Relaxed structures: Pm-3n Nb3Ge(111) on Pm-3m Sr3SnO(111)

1 cell of Nb3Ge(111) on 1 of Sr3SnO(111), with [01-1] along [10-1]; the film is strained by −0.1% and −0.1% in the plane and +0.1% along its normal. The learned potential PET-MAD placed the film on the substrate, for up to three pairs of terminations. DFT then relaxed up to 6 Å on each side of the interface, with the rest of the substrate held and the rest of the film rigid, and the same atoms of each slab alone.

The interface (8 Ge, 24 Nb, 4 O, 4 Sn and 12 Sr atoms), relaxed in r2SCAN+rVV10:
52
Lattice="7.2564 0 0 -3.6282 6.2842 0 0 0 35.84" pbc="T T F"
O 3.625 2.096 6.622
Sr 3.627 0.039 7.446
Sr 1.843 3.119 7.455
Sr 5.409 3.116 7.451
Sn 3.627 6.277 7.755
O -0.001 4.188 9.067
Sr 0 2.103 10.509
Sr -1.807 5.235 10.508
Sr 1.81 5.233 10.505
Sn 3.627 2.096 10.677
O 0 0 12.112
Sr 1.885 0.944 13.472
Sr 5.497 1.16 13.47
Sr 3.503 4.18 13.471
Sn 0.001 4.189 13.629
O 3.631 2.094 15.039
Sr 3.989 0.036 16.445
Sr 1.671 2.811 16.45
Sr 5.236 3.432 16.445
Sn -3.627 6.283 16.612
Ge 0.003 4.191 18.607
Nb 1.699 0.153 19.123
Nb 6.271 1.385 19.124
Nb 2.922 4.742 19.118
Ge 3.627 2.095 19.829
Nb 0.858 2.536 20.524
Nb -1.864 4.268 20.52
Nb 1.004 5.761 20.524
Ge -3.628 6.283 21.364
Nb 2.718 0.485 21.988
Nb 5.473 2.109 21.996
Nb 2.69 3.682 21.991
Ge -0.003 4.19 22.762
Nb 5.404 0.007 23.477
Nb 0.927 1.599 23.477
Nb 4.541 4.676 23.477
Ge 3.626 2.092 24.23
Nb -0.916 2.593 24.959
Nb 1.833 4.194 24.959
Nb -0.929 5.776 24.956
Ge 3.625 6.281 25.67
Nb 4.572 0.522 26.467
Nb 1.787 2.06 26.466
Nb 4.515 3.7 26.468
Ge -0.003 4.19 27.034
Nb -0.839 1.631 27.981
Nb 2.632 4.746 27.975
Nb -1.813 6.192 27.978
Ge 3.623 2.096 28.534
Nb 1.012 2.845 29.259
Nb -1.681 3.984 29.255
Nb 0.652 5.748 29.257

The slab of Pm-3m Sr3SnO(111) alone (4 O, 4 Sn and 12 Sr atoms), relaxed in r2SCAN+rVV10:
20
Lattice="7.2564 0 0 -3.6282 6.2842 0 0 0 23.04" pbc="T T F"
O 3.625 2.096 6.593
Sr 3.627 0.039 7.417
Sr 1.843 3.119 7.426
Sr 5.409 3.116 7.422
Sn 3.627 6.277 7.726
O -0.001 4.188 9.038
Sr 0 2.103 10.479
Sr -1.807 5.235 10.479
Sr 1.81 5.233 10.476
Sn 3.627 2.096 10.648
O 0 0 12.099
Sr 1.802 1.042 13.455
Sr 5.453 1.04 13.456
Sr 3.629 4.202 13.456
Sn -0.001 4.189 13.716
O 3.627 2.094 15.153
Sr 3.623 0.031 16.441
Sr 1.84 3.128 16.442
Sr 5.412 3.123 16.446
Sn -3.623 6.28 16.479

The strained slab of Pm-3n Nb3Ge(111) alone (8 Ge and 24 Nb atoms), relaxed in r2SCAN+rVV10:
32
Lattice="7.2564 0 0 -3.6282 6.2842 0 0 0 24" pbc="T T F"
Ge -0.001 4.187 6.666
Nb 1.782 0.173 7.265
Nb 6.227 1.439 7.258
Nb 2.9 4.66 7.259
Ge 3.632 2.091 8.038
Nb 0.849 2.534 8.604
Nb -1.862 4.271 8.598
Nb 1.009 5.753 8.6
Ge 3.628 6.281 9.451
Nb 2.713 0.462 10.089
Nb 5.494 2.114 10.099
Nb 2.678 3.694 10.092
Ge 0.001 4.188 10.879
Nb 5.409 0.004 11.575
Nb 0.929 1.597 11.575
Nb 4.547 4.679 11.577
Ge 3.63 2.09 12.333
Nb -0.912 2.591 13.062
Nb 1.838 4.192 13.062
Nb -0.925 5.774 13.059
Ge 3.629 6.279 13.773
Nb 4.576 0.52 14.57
Nb 1.791 2.058 14.569
Nb 4.519 3.698 14.572
Ge 0.002 4.188 15.137
Nb -0.834 1.629 16.084
Nb 2.637 4.744 16.078
Nb -1.808 6.19 16.081
Ge 3.628 2.094 16.637
Nb 1.017 2.843 17.361
Nb -1.676 3.982 17.358
Nb 0.656 5.746 17.36

The interface (8 Ge, 24 Nb, 4 O, 4 Sn and 12 Sr atoms), relaxed in r2SCAN+rVV10:
52
Lattice="7.2564 0 0 -3.6282 6.2842 0 0 0 35.84" pbc="T T F"
Sr 1.84 1.051 7.016
Sr 5.426 1.054 7.023
Sn 0.002 4.18 7.048
Sr 3.625 4.16 7.016
O 3.627 2.09 8.323
Sn 0.002 0.002 9.801
Sr -1.804 3.149 9.984
Sr 1.803 3.144 9.983
Sr -0.001 6.273 9.983
O 0 4.189 11.422
Sr -0.126 2.087 12.923
Sn 3.63 2.095 12.868
Sr 1.889 5.136 12.917
Sr -1.761 5.354 12.919
O 0 0.001 14.287
Sr 5.275 0.737 15.875
Sr 1.631 1.347 15.874
Sr 3.98 4.198 15.872
Sn 0 4.189 16.136
O 3.629 2.096 17.277
Ge -3.625 6.28 18.149
Nb 3.056 0.431 18.657
Nb 5.357 2.433 18.658
Nb 2.472 3.423 18.655
Ge 0.003 4.191 19.639
Nb 5.411 0.122 20.072
Nb 1.03 1.541 20.078
Nb 4.449 4.625 20.079
Ge 3.629 2.095 20.933
Nb -0.924 2.556 21.6
Nb 1.873 4.207 21.608
Nb -0.948 5.805 21.604
Ge -3.626 6.283 22.346
Nb 4.551 0.488 23.062
Nb 1.776 2.099 23.059
Nb 4.558 3.699 23.062
Ge 0.002 4.186 23.822
Nb 6.332 1.585 24.548
Nb 1.838 0.004 24.55
Nb 2.716 4.687 24.55
Ge 3.629 2.091 25.261
Nb 0.948 2.616 26.059
Nb -1.837 4.154 26.058
Nb 0.891 5.794 26.06
Ge -3.626 6.284 26.625
Nb 2.637 0.556 27.566
Nb 5.448 2.001 27.57
Nb 2.794 3.725 27.573
Ge 0 4.19 28.126
Nb 0.657 1.558 28.849
Nb 1.952 6.077 28.847
Nb -2.611 4.938 28.85

The slab of Pm-3m Sr3SnO(111) alone (4 O, 4 Sn and 12 Sr atoms), relaxed in r2SCAN+rVV10:
20
Lattice="7.2564 0 0 -3.6282 6.2842 0 0 0 23.04" pbc="T T F"
Sr 1.84 1.051 6.603
Sr 5.426 1.054 6.61
Sn 0.002 4.18 6.635
Sr 3.625 4.16 6.603
O 3.627 2.09 7.91
Sn 0.002 0.002 9.388
Sr -1.804 3.149 9.571
Sr 1.803 3.144 9.57
Sr -0.001 6.273 9.57
O 0 4.189 11.009
Sn 3.63 2.095 12.335
Sr -0.008 2.095 12.598
Sr -1.805 5.248 12.593
Sr 1.822 5.229 12.589
O -3.628 6.283 13.968
Sn 0.002 4.186 15.302
Sr 5.4 1.043 15.627
Sr 1.833 1.073 15.639
Sr 3.644 4.142 15.61
O 3.627 2.089 16.411

The interface (8 Ge, 24 Nb, 4 O, 4 Sn and 12 Sr atoms), relaxed in r2SCAN+rVV10:
52
Lattice="7.2564 0 0 -3.6282 6.2842 0 0 0 35.84" pbc="T T F"
Sr 1.84 1.051 6.716
Sr 5.426 1.054 6.723
Sn 0.002 4.18 6.748
Sr 3.625 4.16 6.716
O 3.627 2.09 8.024
Sn 0.002 0.002 9.501
Sr -1.804 3.149 9.684
Sr 1.803 3.144 9.683
Sr -0.001 6.273 9.683
O 0 4.189 11.122
Sn 3.608 2.066 12.435
Sr 0.108 2.049 12.579
Sr 1.805 5.202 12.686
Sr -1.878 5.164 12.751
O 7.212 0.047 14.081
Sr 5.385 1.366 15.289
Sn -0.087 4.241 15.401
Sr 1.846 1.071 15.801
Sr 3.236 4.569 16.129
O 3.668 2.318 16.556
Nb -0.572 4.066 18.265
Nb 4.362 2.28 18.38
Nb -0.116 1.179 18.538
Ge 2.433 0.394 19.184
Nb 1.626 6.252 19.707
Nb 1.439 3.156 19.752
Nb 4.244 4.591 19.75
Ge -1.226 2.606 20.611
Nb 0.554 0.466 21.246
Nb 3.315 2.086 21.227
Nb -0.255 5.187 21.241
Ge 2.433 4.662 22.019
Nb 5.113 0.984 22.721
Nb 0.637 2.59 22.706
Nb -2.117 4.183 22.716
Ge 2.424 0.484 23.481
Nb 3.351 3.102 24.209
Nb 0.599 4.657 24.21
Nb 3.322 6.264 24.207
Ge -1.204 2.579 24.955
Nb 4.276 0.495 25.701
Nb 1.491 2.085 25.699
Nb -2.122 5.162 25.7
Ge 2.425 4.674 26.374
Nb -0.337 0.954 27.202
Nb 4.207 2.646 27.202
Nb -0.223 4.148 27.202
Ge 2.426 0.488 27.722
Nb 1.658 3.042 28.566
Nb 4.228 4.835 28.563
Nb 1.393 6.159 28.561
Ge -1.199 2.588 29.166

The strained slab of Pm-3n Nb3Ge(111) alone (8 Ge and 24 Nb atoms), relaxed in r2SCAN+rVV10:
32
Lattice="7.2564 0 0 -3.6282 6.2842 0 0 0 24" pbc="T T F"
Nb -0.178 1.247 6.635
Nb 4.408 2.28 6.64
Nb -0.614 4.079 6.635
Ge 2.416 0.442 7.332
Nb 1.397 3.121 7.954
Nb 4.238 4.501 7.954
Nb 1.63 6.27 7.958
Ge -1.207 2.538 8.844
Nb 0.562 0.433 9.405
Nb 3.341 2.055 9.4
Nb -0.275 5.124 9.4
Ge 2.419 4.63 10.219
Nb 5.113 0.932 10.916
Nb 0.648 2.532 10.919
Nb -2.127 4.147 10.916
Ge 2.419 0.445 11.674
Nb 3.346 3.064 12.402
Nb 0.594 4.619 12.402
Nb 3.317 6.226 12.4
Ge -1.209 2.541 13.148
Nb 4.271 0.457 13.893
Nb 1.486 2.047 13.892
Nb -2.127 5.124 13.893
Ge 2.42 4.636 14.566
Nb -0.342 0.916 15.395
Nb 4.202 2.608 15.395
Nb -0.228 4.11 15.395
Ge 2.421 0.45 15.915
Nb 1.653 3.004 16.759
Nb 4.223 4.797 16.756
Nb 1.388 6.121 16.754
Ge -1.204 2.55 17.359
